Relaxed surfaces of In2Si2O7 (C2/m)

Miller indices refer to the conventional cell with roughly a = 6.7 Å, b = 8.6 Å, c = 4.7 Å, beta = 103.0°. A slab's termination, or an adsorbate's site, needn't be the most stable one. Unless it was free, the lattice is the bulk crystal's, which may come from another functional.

A (110) slab with H added as an adsorbate (1 H, 8 In, 28 O and 8 Si atoms), relaxed in r2SCAN with the first 28 atoms held:
45
Lattice="-3.9727 5.3988 0 -5.4488 -5.3988 0 0 0 23.5759" pbc="T T F"
O -7.223 1.76 5.793
O -2.512 1.76 5.793
O -5.595 -0.52 6.029
O -0.884 -0.52 6.029
In -4.649 -2.29 6.477
In -3.911 3.109 6.477
Si -6.335 0.756 6.732
Si -1.624 0.756 6.732
O -5.966 -3.648 7.488
O -5.228 1.751 7.488
O -7.319 0.18 7.901
O -2.608 0.18 7.901
O -3.988 -2.023 8.446
O -3.25 3.376 8.446
Si -7.814 -0.805 9.082
Si -3.103 -0.805 9.082
In -5.437 -3.296 9.553
In -4.699 2.102 9.553
O -6.542 -1.451 9.853
O -1.832 -1.451 9.853
O -8.714 0.141 10.063
O -4.004 0.141 10.063
O -6.156 1.363 11.013
O -1.445 1.363 11.013
O -4.355 -2.444 11.223
O -3.617 2.955 11.223
In -5.46 -0.598 11.523
In -0.75 -0.598 11.523
Si -7.036 2.34 12.004
Si -2.344 2.311 11.983
O -6.913 -1.878 12.638
O -2.175 -1.845 12.66
O -2.868 1.337 13.189
O -7.5 1.377 13.221
O -0.188 -0.172 13.527
O -4.897 -0.31 13.579
Si -8.52 0.779 14.345
Si -3.929 0.797 14.283
In -6.284 -1.622 14.615
In -5.354 3.811 14.658
O -5.328 -3.385 15.089
O -4.602 1.938 15.151
O -7.665 -0.252 15.291
O -3.069 -0.159 15.387
H -2.81 0.319 16.185

A (110) slab with H added as an adsorbate (1 H, 8 In, 28 O and 8 Si atoms), relaxed in r2SCAN with the first 28 atoms held:
45
Lattice="-3.9727 5.3988 0 -5.4488 -5.3988 0 0 0 23.5759" pbc="T T F"
O -7.223 1.76 5.793
O -2.512 1.76 5.793
O -5.595 -0.52 6.029
O -0.884 -0.52 6.029
In -4.649 -2.29 6.477
In -3.911 3.109 6.477
Si -6.335 0.756 6.732
Si -1.624 0.756 6.732
O -5.966 -3.648 7.488
O -5.228 1.751 7.488
O -7.319 0.18 7.901
O -2.608 0.18 7.901
O -3.988 -2.023 8.446
O -3.25 3.376 8.446
Si -7.814 -0.805 9.082
Si -3.103 -0.805 9.082
In -5.437 -3.296 9.553
In -4.699 2.102 9.553
O -6.542 -1.451 9.853
O -1.832 -1.451 9.853
O -8.714 0.141 10.063
O -4.004 0.141 10.063
O -6.156 1.363 11.013
O -1.445 1.363 11.013
O -4.355 -2.444 11.223
O -3.617 2.955 11.223
In -5.46 -0.598 11.523
In -0.75 -0.598 11.523
Si -7.028 2.348 12.002
Si -2.349 2.31 11.987
O -6.912 -1.884 12.637
O -2.166 -1.834 12.657
O -7.47 1.383 13.222
O -2.904 1.384 13.219
O -0.179 -0.141 13.521
O -4.899 -0.329 13.554
Si -3.776 0.577 14.312
Si -8.49 0.782 14.342
In -6.257 -1.646 14.607
In -5.394 3.91 14.688
O -5.278 -3.38 15.094
O -4.592 1.753 15.206
O -7.627 -0.257 15.277
O -2.964 -0.272 15.379
H -4.542 1.609 16.158

A (110) slab (8 In, 28 O and 8 Si atoms), relaxed in HSE06+D4 with the first 28 atoms held:
44
Lattice="-3.9727 5.3988 0 -5.4488 -5.3988 0 0 0 23.5759" pbc="T T F"
O -7.223 1.76 5.793
O -2.512 1.76 5.793
O -5.595 -0.52 6.029
O -0.884 -0.52 6.029
In -4.649 -2.29 6.477
In -3.911 3.109 6.477
Si -6.335 0.756 6.732
Si -1.624 0.756 6.732
O -5.966 -3.648 7.488
O -5.228 1.751 7.488
O -7.319 0.18 7.901
O -2.608 0.18 7.901
O -3.988 -2.023 8.446
O -3.25 3.376 8.446
Si -7.814 -0.805 9.082
Si -3.103 -0.805 9.082
In -5.437 -3.296 9.553
In -4.699 2.102 9.553
O -6.542 -1.451 9.853
O -1.832 -1.451 9.853
O -8.714 0.141 10.063
O -4.004 0.141 10.063
O -6.156 1.363 11.013
O -1.445 1.363 11.013
O -4.355 -2.444 11.223
O -3.617 2.955 11.223
In -5.46 -0.598 11.523
In -0.75 -0.598 11.523
Si -7.055 2.311 11.983
Si -2.344 2.311 11.983
O -6.907 -1.872 12.617
O -2.196 -1.872 12.617
O -7.552 1.327 13.158
O -2.841 1.327 13.158
O -4.933 -0.247 13.57
O -4.195 5.152 13.57
Si -8.538 0.75 14.321
Si -3.827 0.75 14.321
In -6.248 -1.604 14.571
In -5.51 3.795 14.571
O -5.305 -3.37 15.012
O -4.567 2.029 15.012
O -7.645 -0.259 15.246
O -2.935 -0.259 15.246

A (110) slab with H added as an adsorbate (1 H, 8 In, 28 O and 8 Si atoms, net moment 1 μB), relaxed in HSE06+D4 with the first 28 atoms held:
45
Lattice="-3.9727 5.3988 0 -5.4488 -5.3988 0 0 0 23.5759" pbc="T T F"
O -7.223 1.76 5.793
O -2.512 1.76 5.793
O -5.595 -0.52 6.029
O -0.884 -0.52 6.029
In -4.649 -2.29 6.477
In -3.911 3.109 6.477
Si -6.335 0.756 6.732
Si -1.624 0.756 6.732
O -5.966 -3.648 7.488
O -5.228 1.751 7.488
O -7.319 0.18 7.901
O -2.608 0.18 7.901
O -3.988 -2.023 8.446
O -3.25 3.376 8.446
Si -7.814 -0.805 9.082
Si -3.103 -0.805 9.082
In -5.437 -3.296 9.553
In -4.699 2.102 9.553
O -6.542 -1.451 9.853
O -1.832 -1.451 9.853
O -8.714 0.141 10.063
O -4.004 0.141 10.063
O -6.156 1.363 11.013
O -1.445 1.363 11.013
O -4.355 -2.444 11.223
O -3.617 2.955 11.223
In -5.46 -0.598 11.523
In -0.75 -0.598 11.523
Si -2.35 2.303 11.976
Si -7.02 2.363 11.996
O -6.916 -1.891 12.624
O -2.172 -1.818 12.652
O -2.873 1.327 13.179
O -7.477 1.395 13.204
O -4.911 -0.321 13.534
O -0.157 -0.155 13.491
Si -3.985 0.82 14.239
Si -8.493 0.786 14.31
In -6.264 -1.631 14.569
In -5.363 3.905 14.685
O -5.307 -3.374 15.045
O -4.716 1.983 14.992
O -7.63 -0.26 15.236
O -3.236 -0.119 15.404
H -3.003 0.349 16.21
